Relaxed surfaces of InAg3 (Pm-3m)

Miller indices refer to the conventional cell with roughly a = 4.2 Å. A slab's termination, or an adsorbate's site, needn't be the most stable one. Unless it was free, the lattice is the bulk crystal's, which may come from another functional.

A (111) slab with S added as an adsorbate (Ag9In3S), relaxed in RPBE with the first 8 atoms held:
13
Lattice="6.0802 0 0 3.0401 5.2656 0 0 0 19.3645" pbc="T T F"
In 6.08 3.51 5.709
Ag 1.504 0.869 5.965
Ag 4.576 0.869 5.965
Ag 3.04 3.529 5.965
In 3.04 1.755 8.432
Ag 6.08 1.755 8.432
Ag 4.56 4.388 8.432
Ag 7.6 4.388 8.432
Ag 6.08 5.241 10.805
Ag 4.622 2.609 10.932
Ag 7.538 2.609 10.932
In 6.08 0.201 11.434
S 3.04 3.361 12.757

A (111) slab with S added as an adsorbate (Ag9In3S), relaxed in RPBE with the first 8 atoms held:
13
Lattice="6.0802 0 0 3.0401 5.2656 0 0 0 19.3645" pbc="T T F"
In 6.08 3.51 5.709
Ag 1.504 0.869 5.965
Ag 4.576 0.869 5.965
Ag 3.04 3.529 5.965
In 3.04 1.755 8.432
Ag 6.08 1.755 8.432
Ag 4.56 4.388 8.432
Ag 7.6 4.388 8.432
Ag 7.546 2.664 10.804
Ag 3.023 0.038 10.927
Ag 4.519 2.629 10.927
In 5.854 0.13 11.365
S 4.586 4.373 12.766

A (111) slab with S added as an adsorbate (Ag9In3S), relaxed in RPBE with the first 8 atoms held:
13
Lattice="6.0802 0 0 3.0401 5.2656 0 0 0 19.3645" pbc="T T F"
In 6.08 3.51 5.709
Ag 1.504 0.869 5.965
Ag 4.576 0.869 5.965
Ag 3.04 3.529 5.965
In 3.04 1.755 8.432
Ag 6.08 1.755 8.432
Ag 4.56 4.388 8.432
Ag 7.6 4.388 8.432
Ag 3.04 0.082 10.836
Ag 1.591 2.592 10.836
Ag 4.489 2.592 10.836
In 0 0 12.415
S 6.08 3.51 12.542
